Relaxed structures: P42/nmc ZrO2(001) on I4/mmm Rb2CaH4(001)

8 cells of ZrO2(001) on 5 of Rb2CaH4(001), with [1-10] along [2-10]; the film is strained by −2.0% and −2.0% in the plane and +1.0% along its normal. The learned potential PET-MAD placed the film on the substrate, for up to three pairs of terminations. DFT then relaxed up to 6 Å on each side of the interface, with the rest of the substrate held and the rest of the film rigid, and the same atoms of each slab alone.

The interface (15 Ca, 60 H, 112 O, 30 Rb and 56 Zr atoms), relaxed in r2SCAN+rVV10:
273
Lattice="4.459 8.918 0 -8.918 4.459 0 0 0 53.76" pbc="T T F"
H -4.459 4.451 6.885
H 0 4.451 6.885
H -4.459 8.91 6.885
H 0 8.91 6.885
H -4.459 13.369 6.885
Rb -2.229 2.224 6.982
Rb -6.689 6.684 6.982
Rb -2.229 6.683 6.982
Rb 2.23 6.684 6.982
Rb -2.23 11.142 6.982
Ca -0.001 0.001 9.178
H -4.456 2.231 9.198
H 0.003 2.231 9.198
H -6.691 4.461 9.195
Ca -4.46 4.46 9.178
H -2.232 4.461 9.195
Ca -0.001 4.46 9.178
H 2.227 4.461 9.195
H -4.456 6.69 9.198
H 0.003 6.69 9.198
Ca -4.46 8.919 9.178
H -2.232 8.92 9.195
Ca -0.001 8.919 9.178
H 2.227 8.92 9.195
H -4.456 11.149 9.198
Rb -2.229 2.229 11.351
Rb -6.688 6.688 11.351
Rb -2.23 6.688 11.351
Rb 2.229 6.689 11.351
Rb -2.23 11.148 11.351
H 0 0 11.475
H -4.459 4.459 11.475
H 0 4.459 11.475
H -4.459 8.918 11.475
H 0 8.918 11.475
H -2.229 2.229 14.228
H -6.688 6.688 14.228
H -2.23 6.688 14.228
H 2.229 6.689 14.228
H -2.23 11.148 14.228
Rb 0 0 14.351
Rb -4.459 4.459 14.351
Rb 0 4.459 14.351
Rb -4.459 8.918 14.351
Rb 0 8.918 14.351
H -4.459 2.23 16.529
Ca -2.229 2.229 16.529
H 0 2.229 16.529
H -6.688 4.459 16.529
H -2.229 4.459 16.529
H 2.229 4.459 16.529
Ca -6.688 6.688 16.529
H -4.459 6.688 16.529
Ca -2.23 6.688 16.529
H 0 6.688 16.529
Ca 2.229 6.689 16.529
H -2.229 8.918 16.529
H 2.229 8.918 16.529
H -4.459 11.148 16.529
Ca -2.23 11.148 16.529
Rb 0 0 18.708
Rb -4.459 4.459 18.708
Rb 0 4.459 18.708
Rb -4.459 8.918 18.708
Rb 0 8.918 18.708
H -2.229 2.229 18.831
H -6.688 6.688 18.831
H -2.23 6.688 18.831
H 2.229 6.689 18.831
H -2.23 11.148 18.831
H 0 0 21.584
H -4.459 4.459 21.584
H 0 4.459 21.584
H -4.459 8.918 21.584
H 0 8.918 21.584
Rb -2.229 2.229 21.707
Rb -6.688 6.688 21.707
Rb -2.23 6.688 21.707
Rb 2.229 6.689 21.707
Rb -2.23 11.148 21.707
Ca 0.011 4.454 23.795
H -2.223 8.882 23.849
H 2.233 8.901 23.812
H 0.029 11.115 23.816
Ca -4.447 4.421 23.907
Ca -8.908 4.459 23.893
H -6.677 4.467 23.888
H -4.465 6.653 23.865
Ca -4.46 8.891 23.912
Ca 0.003 8.895 23.905
H -4.473 11.135 23.867
H 0.011 2.266 23.978
H -2.179 4.45 23.998
H 2.193 4.446 24.028
H 0.016 6.639 23.987
Rb -2.28 2.139 26.135
Rb 2.327 6.8 26.148
H -4.357 8.835 26.134
H 4.359 8.965 26.12
H -4.423 4.264 26.158
Rb -2.294 6.728 26.226
H 0.084 8.894 26.195
Rb -2.212 11.052 26.193
Rb -6.608 6.47 26.33
H -0.178 4.738 27.44
O -3.281 2.178 28.846
O 0.109 2.665 28.841
O -7.583 4.044 28.929
O -4.53 5.559 28.897
O -1.246 6.484 28.902
O 2.248 7.664 28.922
O -5.806 8.775 28.892
O -2.193 9.738 28.91
Zr -0.446 4.599 29.402
Zr -3.892 3.88 29.828
Zr 1.674 9.415 29.815
Zr -5.102 7.201 29.893
Zr -8.253 5.636 29.971
Zr 2.706 5.997 29.959
Zr -1.634 8.066 29.952
Zr -2.693 11.327 29.996
O -2.084 4.307 30.57
O 0.92 5.352 30.662
O 0.089 8.751 30.811
O -1.083 0.685 30.887
O -5.454 3.067 30.874
O -6.595 6.345 30.938
O -3.427 7.665 30.86
O -4.437 10.841 30.888
O -3.225 1.995 31.52
O 0.071 2.93 31.536
O -7.731 4.103 31.607
O -4.335 5.214 31.56
O -1.195 6.71 31.639
O 2.261 7.363 31.615
O -5.658 8.713 31.563
O -2.177 9.786 31.607
Zr -0.432 10.283 32.538
Zr -1.562 2.421 32.565
Zr 1.684 3.503 32.588
Zr -6.025 4.667 32.573
Zr -2.708 5.818 32.569
Zr 0.563 6.9 32.575
Zr 3.938 7.99 32.578
Zr -3.876 9.14 32.563
O -2.129 4.128 33.534
O -1.056 0.756 33.611
O -5.502 2.994 33.608
O 1.12 5.214 33.561
O -6.621 6.327 33.622
O -3.332 7.461 33.6
O 0.072 8.604 33.591
O -4.421 10.8 33.62
O -3.264 1.895 34.159
O 0.061 2.986 34.17
O -7.743 4.106 34.18
O -4.388 5.219 34.168
O -1.064 6.343 34.184
O 2.269 7.447 34.184
O -5.541 8.565 34.169
O -2.195 9.672 34.179
Zr 0.613 1.321 35.212
Zr -3.846 3.55 35.212
Zr -0.502 4.665 35.212
Zr 2.842 5.78 35.212
Zr -4.961 6.894 35.212
Zr -1.617 8.009 35.212
Zr 1.728 9.124 35.212
Zr -2.732 11.354 35.212
O -1.058 0.761 36.274
O -5.517 2.991 36.274
O -2.173 4.106 36.274
O 1.171 5.22 36.274
O -6.632 6.335 36.274
O -3.288 7.45 36.274
O 0.056 8.565 36.274
O -4.403 10.794 36.274
O -3.289 1.876 36.778
O 0.055 2.991 36.778
O -7.748 4.106 36.778
O -4.404 5.221 36.778
O -1.06 6.335 36.778
O 2.285 7.45 36.778
O -5.519 8.565 36.778
O -2.174 9.68 36.778
Zr -1.617 2.433 37.839
Zr 1.727 3.547 37.839
Zr -6.076 4.662 37.839
Zr -2.732 5.777 37.839
Zr 0.612 6.892 37.839
Zr 3.957 8.006 37.839
Zr -3.847 9.121 37.839
Zr -0.503 10.236 37.839
O -1.06 0.76 38.901
O -5.519 2.99 38.901
O -2.175 4.105 38.901
O 1.169 5.22 38.901
O -6.634 6.334 38.901
O -3.29 7.449 38.901
O 0.054 8.564 38.901
O -4.405 10.793 38.901
O -3.292 1.876 39.404
O 0.052 2.99 39.404
O -7.751 4.105 39.404
O -4.407 5.22 39.404
O -1.063 6.335 39.404
O 2.282 7.449 39.404
O -5.522 8.564 39.404
O -2.177 9.679 39.404
Zr 0.613 1.321 40.464
Zr -3.846 3.55 40.464
Zr -0.502 4.665 40.464
Zr 2.842 5.78 40.464
Zr -4.961 6.894 40.464
Zr -1.617 8.009 40.464
Zr 1.728 9.124 40.464
Zr -2.732 11.354 40.464
O -1.058 0.76 41.499
O -5.517 2.989 41.499
O -2.173 4.104 41.499
O 1.171 5.219 41.499
O -6.632 6.334 41.499
O -3.288 7.448 41.499
O 0.056 8.563 41.499
O -4.403 10.793 41.499
O -3.287 1.876 42.077
O 0.057 2.99 42.077
O -7.746 4.105 42.077
O -4.402 5.22 42.077
O -1.058 6.335 42.077
O 2.287 7.449 42.077
O -5.517 8.564 42.077
O -2.172 9.679 42.077
Zr -1.617 2.432 43.107
Zr 1.728 3.547 43.107
Zr -6.075 4.662 43.107
Zr -2.731 5.777 43.107
Zr 0.613 6.891 43.107
Zr 3.957 8.006 43.107
Zr -3.846 9.121 43.107
Zr -0.502 10.236 43.107
O -1.044 0.765 44.107
O -5.503 2.995 44.107
O -2.159 4.11 44.107
O 1.185 5.224 44.107
O -6.618 6.339 44.107
O -3.274 7.454 44.107
O 0.07 8.569 44.107
O -4.389 10.798 44.107
O -3.272 1.881 44.803
O 0.072 2.996 44.803
O -7.731 4.11 44.803
O -4.387 5.225 44.803
O -1.043 6.34 44.803
O 2.302 7.455 44.803
O -5.502 8.569 44.803
O -2.157 9.684 44.803
Zr 0.628 1.324 45.776
Zr -3.831 3.554 45.776
Zr -0.487 4.668 45.776
Zr 2.858 5.783 45.776
Zr -4.946 6.898 45.776
Zr -1.601 8.013 45.776
Zr 1.743 9.127 45.776
Zr -2.716 11.357 45.776
O -1.045 0.771 46.754
O -5.504 3.001 46.754
O -2.16 4.116 46.754
O 1.184 5.231 46.754
O -6.619 6.345 46.754
O -3.275 7.46 46.754
O 0.07 8.575 46.754
O -4.389 10.804 46.754

The strained slab of P42/nmc ZrO2(001) alone (112 O and 56 Zr atoms), relaxed in r2SCAN+rVV10:
168
Lattice="4.459 8.918 0 -8.918 4.459 0 0 0 32" pbc="T T F"
O 0.038 3.076 7.084
O -7.767 4.189 7.085
O -4.285 4.895 7.082
O -1.079 6.42 7.083
O 2.4 7.123 7.083
O -5.403 8.238 7.083
O -2.194 9.763 7.083
O 1.288 10.469 7.083
Zr 0.587 1.422 8.048
Zr -3.722 3.204 8.047
Zr -0.528 4.767 8.048
Zr -4.838 6.548 8.047
Zr -1.643 8.11 8.049
Zr 1.85 8.778 8.047
Zr -5.954 9.892 8.047
Zr -2.757 11.453 8.049
O -1.009 0.637 9.013
O -5.468 2.868 9.013
O -2.123 3.982 9.014
O 1.219 5.098 9.016
O -6.583 6.21 9.014
O -3.24 7.328 9.014
O 0.104 8.443 9.014
O -4.355 10.67 9.013
O -3.254 1.797 9.748
O 0.118 2.827 9.75
O -7.686 3.941 9.75
O -4.369 5.14 9.748
O -0.999 6.175 9.749
O 2.318 7.372 9.748
O -5.485 8.485 9.748
O -2.113 9.519 9.749
Zr -1.575 2.335 10.741
Zr -6.035 4.564 10.741
Zr -2.69 5.679 10.742
Zr 0.653 6.794 10.741
Zr -7.149 7.909 10.742
Zr -3.805 9.024 10.741
Zr -0.46 10.139 10.741
Zr -4.92 12.368 10.741
O -1.022 0.659 11.768
O -5.481 2.889 11.768
O -2.137 4.004 11.768
O 1.207 5.119 11.769
O -6.596 6.233 11.769
O -3.252 7.348 11.768
O 0.092 8.463 11.768
O -4.367 10.692 11.768
O -3.252 1.774 12.346
O 0.091 2.892 12.346
O -7.712 4.006 12.346
O -4.366 5.118 12.346
O -1.024 6.236 12.345
O 2.322 7.348 12.346
O -5.482 8.462 12.346
O -2.139 9.58 12.345
Zr -3.807 3.449 13.382
Zr -0.463 4.563 13.382
Zr -8.266 5.678 13.382
Zr -4.922 6.793 13.382
Zr -1.578 7.908 13.382
Zr 1.766 9.022 13.382
Zr -6.037 10.137 13.382
Zr -2.693 11.252 13.382
O -1.019 0.66 14.444
O -5.478 2.889 14.444
O -2.134 4.004 14.444
O 1.21 5.119 14.444
O -6.593 6.234 14.444
O -3.249 7.348 14.444
O 0.095 8.463 14.444
O -4.364 10.693 14.444
O -3.25 1.775 14.949
O 0.094 2.889 14.949
O -7.709 4.004 14.949
O -4.365 5.119 14.949
O -1.021 6.234 14.949
O 2.324 7.348 14.949
O -5.48 8.463 14.949
O -2.135 9.578 14.949
Zr -1.578 2.331 16.009
Zr -6.037 4.561 16.009
Zr -2.693 5.675 16.009
Zr 0.651 6.79 16.009
Zr -7.152 7.905 16.009
Zr -3.808 9.02 16.009
Zr -0.464 10.134 16.009
Zr -4.923 12.364 16.009
O -1.022 0.659 17.072
O -5.481 2.888 17.072
O -2.136 4.003 17.072
O 1.208 5.118 17.072
O -6.595 6.233 17.072
O -3.251 7.347 17.072
O 0.093 8.462 17.072
O -4.366 10.692 17.072
O -3.253 1.774 17.575
O 0.091 2.889 17.575
O -7.712 4.004 17.575
O -4.368 5.118 17.575
O -1.024 6.233 17.575
O 2.321 7.348 17.575
O -5.483 8.463 17.575
O -2.138 9.577 17.575
Zr -3.807 3.449 18.635
Zr -0.463 4.563 18.635
Zr -8.266 5.678 18.635
Zr -4.922 6.793 18.635
Zr -1.578 7.908 18.635
Zr 1.766 9.022 18.635
Zr -6.037 10.137 18.635
Zr -2.693 11.252 18.635
O -1.019 0.658 19.67
O -5.479 2.888 19.67
O -2.134 4.003 19.67
O 1.21 5.117 19.67
O -6.593 6.232 19.67
O -3.249 7.347 19.67
O 0.095 8.462 19.67
O -4.364 10.691 19.67
O -3.248 1.774 20.248
O 0.096 2.889 20.248
O -7.707 4.004 20.248
O -4.363 5.118 20.248
O -1.019 6.233 20.248
O 2.325 7.348 20.248
O -5.478 8.463 20.248
O -2.134 9.577 20.248
Zr -1.578 2.331 21.278
Zr -6.037 4.56 21.278
Zr -2.692 5.675 21.278
Zr 0.652 6.79 21.278
Zr -7.151 7.905 21.278
Zr -3.807 9.019 21.278
Zr -0.463 10.134 21.278
Zr -4.922 12.364 21.278
O -1.006 0.664 22.278
O -5.465 2.893 22.278
O -2.12 4.008 22.278
O 1.224 5.123 22.278
O -6.579 6.237 22.278
O -3.235 7.352 22.278
O 0.109 8.467 22.278
O -4.35 10.696 22.278
O -3.233 1.779 22.974
O 0.111 2.894 22.974
O -7.692 4.009 22.974
O -4.348 5.123 22.974
O -1.004 6.238 22.974
O 2.341 7.353 22.974
O -5.463 8.468 22.974
O -2.119 9.582 22.974
Zr -3.792 3.452 23.946
Zr -0.448 4.567 23.946
Zr -8.251 5.682 23.946
Zr -4.907 6.796 23.946
Zr -1.562 7.911 23.946
Zr 1.782 9.026 23.946
Zr -6.021 10.141 23.946
Zr -2.677 11.255 23.946
O -1.006 0.67 24.925
O -5.465 2.899 24.925
O -2.121 4.014 24.925
O 1.223 5.129 24.925
O -6.58 6.244 24.925
O -3.236 7.359 24.925
O 0.108 8.473 24.925
O -4.351 10.703 24.925
